Relaxed structures from a DFT study of interstitial H near the interface of amorphous HfO2 on amorphous InGaZnO4

They can include metastable forms and reference structures, such as a clean host or a free molecule. Learned potentials proposed many of the starting structures, and made any amorphous part.

A periodic cell (Ga20HHf40In20O160Zn20, charge +1), relaxed in r2SCAN:
261
Lattice="11 0 0 0 11 0 0 0 26.3517" pbc="T T T"
O 7.876 1.043 0.059
O 6.055 8.398 0.106
In 1.729 9.315 0.234
O 4.388 5.704 0.435
O 5.184 0.087 0.464
Ga 0.881 4.34 0.717
O 3.442 8.267 0.666
In 9.534 2.167 0.884
O 10.387 5.598 0.885
Zn 5.235 2.025 0.992
O 0.215 7.964 1.121
O 7.63 9.777 1.535
Zn 6.98 7.502 1.593
O 7.185 5.431 1.683
In 4.846 9.567 1.819
O 0.749 10.297 1.849
In 1.889 1.045 1.903
In 9.7 9.563 1.853
O 0.759 2.845 1.984
O 1.848 5.365 1.994
Zn 7.268 0.6 2.064
O 3.663 2.16 2.198
Ga 9 5.514 2.226
In 3.641 6.602 2.195
O 8.788 7.456 2.304
O 6.618 2.427 2.36
Ga 0.657 6.773 2.476
O 9.257 0.866 2.639
O 9.227 3.667 2.637
O 5.359 7.747 2.785
O 3.208 10.448 2.833
Zn 2.955 3.779 2.904
Zn 6.181 4.219 2.873
O 1.994 7.826 3.136
O 5.849 10.861 3.398
O 4.513 4.893 3.476
O 10.461 5.935 3.643
Ga 1.623 9.616 3.572
Zn 4.238 0.944 3.708
Zn 8.14 2.459 3.834
In 0.106 3.851 3.782
O 10.329 9.296 3.923
O 1.23 0.62 4.09
O 7.659 5.986 4.535
In 9.117 7.608 4.508
In 10.191 0.386 4.572
O 1.995 3.995 4.596
In 5.785 7.171 4.749
Ga 6.835 10.375 4.842
O 6.785 3.257 5.048
O 3.674 6.819 4.98
O 7.282 8.646 4.997
O 8.168 0.674 5.22
O 10.197 2.641 5.185
O 3.741 1.737 5.392
O 2.062 9.431 5.444
In 3.645 4.802 5.562
Ga 7.263 4.807 5.89
In 2.025 0.626 6.077
Zn 5.431 2.167 6.057
Ga 3.003 8.017 6.149
O 5.976 0.09 6.336
O 5.636 5.589 6.339
O 9.922 7.525 6.464
O 10.96 10.747 6.474
O 4.756 8.479 6.74
Zn 0.391 8.807 6.736
Ga 10.628 3.063 6.925
Ga 7.725 0.986 7.064
O 0.076 4.77 7.429
O 8.335 4.907 7.396
O 1.822 7.449 7.431
Ga 4.881 10.151 7.486
O 0.988 1.928 7.599
O 3.261 4.486 7.595
Ga 9.766 6.103 7.566
O 9.178 2.177 7.742
O 6.452 2.25 7.711
Zn 5.566 6.97 7.723
O 3.147 10.746 7.71
Zn 1.737 5.622 8.088
O 8.439 10.595 8.053
In 10.383 0.392 8.392
O 7.199 7.282 8.699
O 0.591 9.558 8.828
In 7.801 3.469 8.913
Zn 2.053 2.314 9.11
O 5.739 10.419 9.078
Ga 2.371 10.007 9.245
Ga 4.204 4.55 9.253
O 4.504 6.459 9.256
O 10.261 6.677 9.313
In 7.581 9.198 9.268
Zn 5.49 1.405 9.421
O 3.939 2.69 9.56
O 6.086 4.486 10.001
Ga 10.912 8.324 10.04
O 3.637 8.917 10.003
O 2.418 5.386 10.149
O 2.152 0.489 10.265
O 10.002 0.952 10.341
O 7.141 1.988 10.286
In 6.328 6.591 10.546
Ga 3.15 7.148 10.535
O 9.021 3.974 10.581
O 9.313 9.043 10.62
Ga 9.627 5.7 10.76
O 1.354 2.758 10.932
O 1.394 7.916 11.07
O 6.504 8.79 11.11
Ga 4.924 9.858 11.079
O 5.056 0.686 11.339
In 8.252 0.659 11.348
Zn 0.554 0.756 11.412
In 3.37 1.828 11.541
O 8.18 6.435 11.613
Zn 6.713 3.341 11.695
Ga 1.683 4.413 11.658
O 10.988 5.251 11.911
O 4.545 6.729 11.885
O 3.454 3.856 12.237
In 9.8 3.269 12.472
In 8.556 8.428 12.538
O 0.626 10.149 12.652
O 4.222 9.405 12.758
O 7.902 2.164 12.891
Ga 4.441 5.207 12.894
H 1.902 0.113 13.048
Ga 1.126 8.386 12.96
O 8.218 10.505 13.021
O 6.175 4.528 13.134
O 10.788 1.607 13.157
O 2.551 0.848 13.32
O 10.43 7.603 13.347
Zn 5.487 8.165 13.411
O 2.023 6.722 13.459
O 1.144 3.958 13.603
Zn 7.731 5.79 13.716
O 7.197 7.618 13.844
Zn 10.276 10.755 13.89
O 9.371 4.651 13.986
Hf 0.212 5.79 14.123
Zn 3.568 10.114 14.367
Hf 1.382 2.185 14.51
Hf 7.435 0.996 14.642
O 4.275 5.549 14.719
O 1.876 8.856 14.787
O 5.662 2.273 15.056
Hf 2.987 7.129 15.303
O 4.678 8.307 15.281
Hf 5.671 4.249 15.406
O 8.989 10.907 15.382
O 0.679 0.355 15.527
O 8.429 2.381 15.724
O 7.336 5.222 15.685
O 6.092 10.842 15.703
O 2.879 2.643 15.809
O 1.634 5.662 15.829
O 0.069 2.823 15.9
O 10.193 6.048 15.906
O 3.37 10.775 16.121
Hf 9.191 4.296 16.201
Hf 4.549 1.31 16.543
Hf 10.005 1.163 16.586
Hf 1.289 9.749 16.725
Hf 5.854 9.05 16.784
O 7.525 8.059 16.92
O 10.804 8.271 17.136
O 2.396 7.853 17.159
O 5.357 4.242 17.323
Hf 1.786 3.381 17.49
Hf 0.598 6.427 17.463
O 10.887 4.345 17.641
O 10.481 10.612 17.821
O 5.085 7.398 17.853
O 5.867 1.467 18.041
O 8.308 4.628 17.957
Hf 6.756 6.116 18.145
Hf 9.041 8.762 18.145
O 9.33 1.988 18.306
O 3.476 2.289 18.251
O 2.239 10.261 18.358
O 5.119 9.905 18.53
O 1.031 1.993 18.63
O 2.117 5.155 18.557
O 7.957 10.41 18.554
Hf 3.539 8.501 19.012
Hf 5.226 3.217 19.168
O 8.113 7.19 19.199
Hf 9.836 3.784 19.309
O 10.584 6.129 19.316
Hf 9.666 0.425 19.653
Hf 2.557 0.843 19.682
O 5.838 5.289 19.677
O 1.657 7.774 19.69
Hf 6.313 0.245 19.762
O 9.977 8.951 19.973
O 6.847 2.5 20.172
O 4.557 1.273 20.362
Hf 1.387 5.775 20.389
O 8.63 4.776 20.532
O 0.517 0.178 20.604
O 4.266 7.586 20.64
O 3.002 9.926 20.609
O 0.431 4.034 20.715
O 9.692 2.209 20.769
O 4.16 3.831 20.788
O 8.109 0.168 20.927
Hf 9.258 6.682 20.919
Hf 0.789 9.129 21.045
O 2.271 1.998 21.376
O 5.987 9.918 21.444
Hf 4.675 5.718 21.59
Hf 7.544 3.535 21.746
O 0.161 7.019 21.751
Hf 0.384 2.238 21.88
O 7.908 7.822 21.858
O 2.553 5.935 21.992
Hf 4.125 2.332 22.323
O 6.516 5.2 22.272
Hf 4.181 9.223 22.254
Hf 7.902 9.772 22.399
O 2.08 8.687 22.598
O 10.079 9.551 22.563
O 4.029 0.221 22.834
O 6.16 2.417 22.874
O 8.959 5.63 22.858
O 5.088 7.38 23.082
O 4.153 4.286 23.208
O 8.712 2.891 23.271
O 0.611 0.812 23.448
O 0.409 3.398 23.519
Hf 1.532 6.965 23.462
Hf 7.251 6.715 23.559
O 8.516 0.107 24.012
O 7.257 8.751 24.116
O 3.262 2.116 24.291
Hf 9.691 4.417 24.355
Hf 10.4 10.415 24.374
O 3.962 9.26 24.503
O 6.12 0.297 24.562
Hf 7.305 1.987 24.584
O 0.095 6.018 24.6
O 2.954 6.335 24.705
Hf 4.123 0.235 24.866
O 5.893 5.831 24.878
O 0.613 8.623 24.883
Hf 1.203 2.06 25.002
Hf 4.005 4.343 25.176
O 8.49 6.334 25.261
Hf 4.584 7.414 25.312
O 8.245 3.592 25.63
O 5.573 3.056 25.722
Hf 7.27 10.017 25.789
O 10.791 0.805 25.916
O 10.751 3.342 25.922
Hf 10.155 7.269 25.869
O 9.302 9.246 25.906
O 2.266 3.683 26.011
O 2.38 0.383 26.109
Zn 6.86 4.829 26.236

A periodic cell (Ga20HHf40In20O160Zn20, charge -1), relaxed in r2SCAN:
261
Lattice="11 0 0 0 11 0 0 0 26.3517" pbc="T T T"
O 7.883 1.058 0.057
O 6.063 8.406 0.112
In 1.733 9.322 0.247
O 4.386 5.72 0.442
O 5.195 0.084 0.467
Ga 0.877 4.354 0.719
O 3.445 8.271 0.679
In 9.53 2.172 0.896
O 10.387 5.615 0.879
Zn 5.256 2.026 0.993
O 0.212 7.98 1.128
O 7.638 9.798 1.54
Zn 6.987 7.497 1.591
O 7.191 5.43 1.697
In 4.853 9.569 1.827
In 1.883 1.05 1.914
In 9.702 9.58 1.878
O 0.745 10.307 1.858
O 0.78 2.863 1.993
O 1.853 5.388 1.98
Zn 7.281 0.603 2.1
O 3.668 2.149 2.178
Ga 9.007 5.527 2.227
In 3.657 6.599 2.234
O 6.651 2.425 2.33
O 8.794 7.473 2.303
Ga 0.666 6.785 2.475
O 9.25 3.679 2.618
O 9.27 0.879 2.678
O 5.38 7.755 2.785
O 3.206 10.446 2.834
Zn 2.959 3.77 2.885
Zn 6.226 4.199 2.936
O 1.989 7.847 3.138
O 5.855 10.86 3.42
O 4.519 4.86 3.453
O 10.467 5.943 3.635
Ga 1.615 9.634 3.596
Zn 4.234 0.939 3.702
Zn 8.214 2.453 3.848
In 0.11 3.857 3.8
O 10.332 9.309 3.95
O 1.233 0.625 4.11
O 7.676 5.992 4.515
In 9.127 7.606 4.519
O 2.004 4.018 4.567
In 10.21 0.378 4.66
In 5.807 7.198 4.762
O 3.703 6.818 4.898
Ga 6.818 10.379 4.888
O 6.796 3.296 4.96
O 7.301 8.658 4.992
O 10.143 2.652 5.176
O 8.17 0.666 5.25
O 3.775 1.754 5.367
In 3.665 4.799 5.548
O 2.023 9.428 5.458
Ga 7.273 4.815 5.874
Zn 5.486 2.139 5.992
In 2.027 0.68 6.119
Ga 2.982 7.984 6.085
O 5.652 5.611 6.304
O 5.964 0.064 6.381
O 9.891 7.514 6.47
O 10.965 10.842 6.599
O 4.732 8.468 6.71
Zn 0.365 8.807 6.738
Ga 10.687 3.017 6.922
Ga 7.829 0.983 7.096
O 1.818 7.296 7.283
O 1.229 2.168 7.427
O 0.069 4.762 7.363
O 8.332 4.894 7.376
Ga 4.838 10.121 7.515
O 6.551 2.285 7.601
O 3.356 4.471 7.574
Ga 9.78 6.078 7.565
Zn 5.5 6.947 7.734
O 3.114 10.725 7.718
O 9.281 2.137 7.829
Zn 1.762 5.515 8.034
O 8.442 10.572 8.098
In 10.357 0.312 8.679
O 7.134 7.314 8.683
O 0.505 9.222 8.704
In 7.822 3.493 8.903
O 5.667 10.5 9.117
Zn 5.491 1.468 9.208
Zn 2.061 2.189 9.152
Ga 2.217 9.95 9.188
Ga 4.185 4.528 9.296
O 4.437 6.466 9.254
O 10.211 6.525 9.346
In 7.543 9.203 9.315
O 3.97 2.615 9.552
O 1.243 0.421 9.68
O 3.523 8.901 9.943
O 6.067 4.562 9.956
Ga 10.863 8.166 10.042
O 2.404 5.277 10.123
O 6.988 2.116 10.227
Ga 3.101 7.116 10.524
O 9.671 0.935 10.638
In 6.289 6.636 10.553
O 9.28 8.925 10.599
H 3.388 0.183 10.68
O 8.898 3.952 10.655
Ga 9.613 5.629 10.855
O 1.52 2.526 11.033
O 1.354 7.811 11.08
O 6.406 8.801 11.091
Ga 4.799 9.932 11.085
In 7.747 0.623 11.442
Zn 0.472 0.696 11.507
O 8.156 6.421 11.638
In 3.699 1.742 11.665
Zn 6.715 3.464 11.657
Ga 1.753 4.237 11.652
O 5.565 0.549 11.763
O 0.014 5.047 11.897
O 4.505 6.727 11.87
O 3.628 3.846 12.088
In 9.694 3.092 12.447
In 8.597 8.432 12.563
O 0.398 10.018 12.582
O 4.08 9.338 12.726
O 7.8 2.174 12.947
Ga 4.449 5.223 12.897
Ga 1.074 8.346 12.954
O 8.188 10.481 13.126
O 6.192 4.566 13.16
O 10.814 1.599 13.274
O 10.416 7.447 13.294
O 2.834 1.057 13.428
Zn 5.471 8.258 13.393
O 2.018 6.712 13.465
O 1.357 3.936 13.595
Zn 7.761 5.808 13.705
O 7.174 7.641 13.817
Zn 10.196 10.745 13.861
O 9.402 4.572 13.963
Hf 0.263 5.672 14.08
Zn 3.289 10.285 14.178
Hf 1.5 2.117 14.449
Hf 7.447 0.967 14.68
O 4.243 5.498 14.723
O 1.83 8.851 14.778
O 5.688 2.27 15.12
Hf 2.984 7.132 15.277
O 4.709 8.208 15.281
Hf 5.681 4.245 15.402
O 9.032 10.913 15.444
O 0.75 0.349 15.566
O 8.489 2.377 15.728
O 7.359 5.217 15.659
O 1.667 5.632 15.844
O 6.116 10.836 15.753
O 2.926 2.622 15.876
O 0.168 2.84 15.92
O 10.229 6.022 15.861
O 3.417 10.683 16.094
Hf 9.201 4.292 16.176
Hf 4.526 1.267 16.536
Hf 10.084 1.192 16.581
Hf 5.806 9.043 16.749
Hf 1.306 9.739 16.719
O 7.501 8.082 16.928
O 10.79 8.268 17.134
O 2.394 7.849 17.154
O 5.41 4.311 17.346
Hf 0.594 6.419 17.425
Hf 1.773 3.375 17.461
O 10.879 4.359 17.649
O 10.486 10.618 17.848
O 5.069 7.41 17.899
O 8.313 4.65 17.951
O 5.851 1.481 18.053
Hf 6.735 6.124 18.147
Hf 9.034 8.781 18.136
O 9.344 2.009 18.302
O 3.474 2.301 18.287
O 2.257 10.272 18.361
O 5.114 9.92 18.537
O 1.029 1.981 18.625
O 2.11 5.162 18.558
O 7.967 10.431 18.587
Hf 3.539 8.513 19.012
Hf 5.22 3.233 19.155
O 8.111 7.206 19.192
Hf 9.817 3.816 19.298
O 10.59 6.141 19.316
Hf 9.652 0.459 19.639
Hf 2.551 0.86 19.678
O 5.834 5.319 19.707
O 1.665 7.792 19.707
Hf 6.303 0.254 19.753
O 9.973 8.909 19.987
O 6.846 2.529 20.168
O 4.559 1.28 20.385
Hf 1.383 5.782 20.368
O 8.625 4.813 20.538
O 0.495 0.19 20.614
O 2.989 9.943 20.626
O 0.426 4.045 20.719
O 4.264 7.612 20.661
O 9.672 2.241 20.772
O 4.167 3.84 20.793
O 8.103 0.192 20.942
Hf 9.261 6.727 20.899
Hf 0.788 9.14 21.044
O 2.264 2.009 21.385
O 5.982 9.928 21.454
Hf 4.678 5.731 21.588
Hf 7.55 3.554 21.739
O 0.161 7.031 21.759
Hf 0.372 2.257 21.873
O 7.899 7.838 21.865
O 2.552 5.94 21.984
Hf 4.126 2.34 22.319
O 6.514 5.21 22.289
Hf 4.178 9.23 22.255
Hf 7.897 9.79 22.4
O 2.076 8.697 22.61
O 10.072 9.558 22.577
O 4.026 0.23 22.845
O 6.164 2.431 22.875
O 8.957 5.648 22.869
O 5.089 7.391 23.095
O 4.151 4.294 23.214
O 8.717 2.904 23.269
Hf 1.533 6.966 23.448
O 0.603 0.827 23.454
O 0.406 3.411 23.524
Hf 7.252 6.73 23.564
O 8.514 0.126 24.016
O 7.255 8.772 24.123
O 3.258 2.125 24.299
Hf 9.688 4.436 24.355
Hf 10.398 10.426 24.379
O 3.962 9.27 24.516
O 6.119 0.317 24.567
Hf 7.311 2.003 24.578
O 0.097 6.033 24.604
O 2.955 6.343 24.704
Hf 4.121 0.246 24.871
O 5.896 5.843 24.89
O 0.614 8.642 24.893
Hf 1.198 2.072 25.003
Hf 4.001 4.356 25.178
O 8.49 6.363 25.268
Hf 4.582 7.421 25.324
O 8.234 3.617 25.619
O 5.569 3.07 25.725
Hf 7.269 10.036 25.795
O 10.793 0.817 25.927
O 10.743 3.351 25.932
Hf 10.157 7.289 25.871
O 9.3 9.265 25.911
O 2.259 3.7 26.007
O 2.379 0.388 26.116
Zn 6.838 4.827 26.257

A periodic cell (Ga20HHf40In20O160Zn20, charge -1), relaxed in r2SCAN:
261
Lattice="11 0 0 0 11 0 0 0 26.3517" pbc="T T T"
O 7.912 1.054 0.038
O 6.088 8.407 0.093
In 1.745 9.335 0.234
O 5.21 0.089 0.463
O 4.386 5.736 0.454
Ga 0.885 4.369 0.712
O 3.457 8.286 0.687
In 9.546 2.182 0.903
O 10.396 5.63 0.865
Zn 5.275 2.033 0.998
O 0.216 7.998 1.114
O 7.654 9.801 1.526
Zn 6.999 7.513 1.595
O 7.199 5.443 1.699
In 4.858 9.584 1.83
O 0.762 10.318 1.847
In 1.899 1.062 1.922
In 9.715 9.594 1.874
O 0.787 2.869 1.976
O 1.859 5.401 1.967
Zn 7.307 0.616 2.077
O 3.686 2.158 2.167
Ga 9.017 5.537 2.214
O 6.689 2.438 2.315
In 3.668 6.606 2.266
O 8.81 7.482 2.293
Ga 0.669 6.796 2.457
O 9.26 3.687 2.6
O 9.292 0.87 2.661
O 5.396 7.772 2.785
O 3.221 10.467 2.839
Zn 2.966 3.78 2.857
Zn 6.249 4.198 2.94
O 1.994 7.857 3.115
O 4.535 4.842 3.435
O 5.874 10.881 3.377
O 10.476 5.954 3.622
Ga 1.621 9.643 3.572
Zn 4.264 0.964 3.702
In 0.118 3.868 3.784
Zn 8.24 2.472 3.876
O 10.356 9.311 3.939
O 1.239 0.661 4.087
O 2.008 4.029 4.535
O 7.687 5.998 4.53
In 9.147 7.606 4.516
In 10.229 0.384 4.646
O 3.699 6.792 4.842
In 5.82 7.215 4.771
Ga 6.871 10.399 4.82
O 6.797 3.289 4.974
O 7.332 8.675 4.951
O 10.093 2.688 5.142
O 8.207 0.671 5.25
O 3.788 1.808 5.351
O 2.049 9.44 5.409
In 3.68 4.772 5.522
Ga 7.274 4.81 5.88
Zn 5.491 2.144 6.041
Ga 2.997 7.986 6.013
In 2.053 0.704 6.085
O 5.975 0.09 6.274
O 5.646 5.602 6.287
O 9.876 7.526 6.485
O 4.78 8.426 6.614
O 0.014 10.824 6.558
Zn 0.377 8.798 6.729
Ga 10.625 3.078 6.888
Ga 7.808 0.952 7.112
O 1.194 2.231 7.299
O 0.035 4.814 7.34
O 1.845 7.365 7.264
O 8.314 4.854 7.396
Ga 4.896 10.099 7.394
O 3.329 4.509 7.547
Ga 9.71 6.097 7.591
O 3.165 10.661 7.62
O 6.53 2.226 7.665
Zn 5.523 6.929 7.726
O 9.275 2.145 7.827
Zn 1.737 5.569 7.985
O 8.507 10.574 8.098
In 10.433 0.355 8.59
O 7.17 7.247 8.669
O 0.495 9.24 8.718
In 7.764 3.435 8.937
O 5.764 10.407 8.945
Zn 2.017 2.34 9.018
Ga 2.224 9.958 9.083
O 4.446 6.478 9.236
In 7.518 9.176 9.246
Ga 4.18 4.53 9.267
Zn 5.391 1.346 9.409
O 10.179 6.537 9.366
O 1.364 0.511 9.489
O 3.893 2.655 9.523
O 6.065 4.516 9.963
O 2.336 5.381 10.039
Ga 10.819 8.191 10.046
O 3.454 8.97 10.034
O 7.005 1.983 10.316
Ga 3.075 7.128 10.508
O 9.887 0.925 10.601
In 6.282 6.623 10.569
O 9.215 8.949 10.566
O 8.875 3.919 10.68
O 1.387 2.693 10.897
Ga 9.565 5.619 10.858
O 6.38 8.766 11.032
O 1.297 7.848 11.114
O 4.839 0.576 11.187
Ga 4.793 9.75 11.171
In 8.05 0.613 11.414
Zn 0.562 0.439 11.503
Ga 1.714 4.368 11.568
In 3.236 1.77 11.651
Zn 6.762 3.421 11.7
O 8.145 6.436 11.665
H 2.138 0.031 11.762
O 4.454 6.737 11.815
O 10.986 5.068 11.9
O 3.515 3.925 12.053
In 9.851 3.091 12.438
In 8.736 8.517 12.604
O 10.853 9.738 12.607
O 7.897 2.157 12.933
Ga 4.415 5.256 12.867
O 4.308 9.382 12.924
Ga 0.983 8.265 12.987
O 6.162 4.575 13.14
O 7.719 10.472 13.064
O 10.925 1.523 13.231
O 10.393 7.302 13.385
O 2.03 6.688 13.461
O 1.3 3.888 13.602
O 3.018 1.226 13.679
Zn 7.81 5.812 13.685
Zn 5.73 8.474 13.728
O 7.375 7.683 13.896
O 9.437 4.514 13.992
Hf 0.287 5.63 14.143
Zn 10.362 10.774 14.066
Zn 3.33 10.356 14.225
Hf 1.496 2.147 14.533
Hf 7.355 0.952 14.638
O 4.266 5.56 14.706
O 1.847 8.899 14.698
O 5.641 2.284 15.114
Hf 3.039 7.198 15.254
Hf 5.664 4.262 15.389
O 8.932 10.893 15.364
O 4.776 8.262 15.477
O 0.644 0.315 15.565
O 7.373 5.166 15.621
O 8.419 2.351 15.743
O 1.699 5.704 15.843
O 6.012 10.836 15.754
O 10.239 5.967 15.921
O 2.881 2.696 15.982
O 0.102 2.797 15.986
Hf 9.182 4.26 16.178
O 3.25 10.76 16.157
Hf 4.485 1.268 16.544
Hf 9.951 1.176 16.579
Hf 1.315 9.734 16.732
O 7.538 7.826 16.93
Hf 5.982 9.098 16.978
O 2.42 7.883 17.143
O 10.8 8.25 17.117
O 5.416 4.355 17.35
Hf 0.612 6.412 17.433
Hf 1.742 3.332 17.575
O 10.883 4.337 17.718
O 10.328 10.583 17.807
O 5.849 1.522 18.036
O 8.304 4.607 17.968
O 5.153 7.497 18.05
Hf 9.01 8.691 18.13
Hf 6.77 6.107 18.152
O 9.285 1.935 18.336
O 7.551 10.098 18.295
O 3.453 2.282 18.354
O 2.109 10.245 18.44
O 2.123 5.151 18.584
O 4.923 10.04 18.551
O 0.974 1.918 18.718
Hf 3.534 8.518 19.037
Hf 5.23 3.255 19.166
Hf 9.788 3.728 19.307
O 10.595 6.2 19.334
O 8.134 7.173 19.263
Hf 6.29 0.262 19.694
Hf 9.846 0.396 19.674
Hf 2.588 0.825 19.73
O 5.841 5.31 19.734
O 1.68 7.774 19.721
O 10.001 9.081 19.929
O 6.853 2.535 20.18
O 4.588 1.277 20.414
Hf 1.373 5.777 20.378
O 8.644 4.759 20.556
O 8.145 0.066 20.705
O 0.595 0.187 20.702
O 0.399 4.051 20.721
O 4.268 7.62 20.701
O 3.012 9.928 20.652
O 9.73 2.163 20.795
O 4.18 3.842 20.81
Hf 9.266 6.652 20.945
Hf 0.823 9.119 21.059
O 2.295 2.035 21.392
O 6.008 9.957 21.457
Hf 4.677 5.739 21.594
Hf 7.51 3.577 21.764
O 0.16 7.059 21.769
Hf 0.409 2.276 21.897
O 7.94 7.844 21.867
O 2.543 5.931 21.992
Hf 4.14 2.345 22.336
O 6.516 5.243 22.304
Hf 4.209 9.233 22.279
Hf 7.922 9.799 22.343
O 10.1 9.587 22.549
O 2.104 8.69 22.624
O 4.034 0.235 22.856
O 6.168 2.433 22.892
O 8.956 5.654 22.876
O 5.111 7.409 23.12
O 4.165 4.305 23.224
O 8.717 2.931 23.26
O 0.631 0.844 23.467
O 0.419 3.431 23.538
Hf 1.544 6.967 23.462
Hf 7.25 6.762 23.582
O 8.53 0.166 23.946
O 7.283 8.809 24.087
O 3.277 2.136 24.31
Hf 9.697 4.44 24.364
Hf 10.399 10.447 24.363
O 3.971 9.279 24.534
O 6.133 0.329 24.57
Hf 7.333 2.004 24.582
O 0.096 6.045 24.601
O 2.962 6.346 24.71
Hf 4.135 0.256 24.882
O 5.902 5.848 24.904
O 0.62 8.654 24.881
Hf 1.215 2.076 25.023
Hf 4.017 4.363 25.189
O 8.489 6.386 25.269
Hf 4.583 7.424 25.351
O 8.248 3.623 25.624
O 5.586 3.08 25.732
Hf 7.274 10.038 25.784
O 10.798 0.821 25.922
O 10.752 3.357 25.931
Hf 10.16 7.311 25.862
O 9.305 9.286 25.881
O 2.27 3.711 26.009
O 2.389 0.405 26.118
Zn 6.847 4.828 26.266
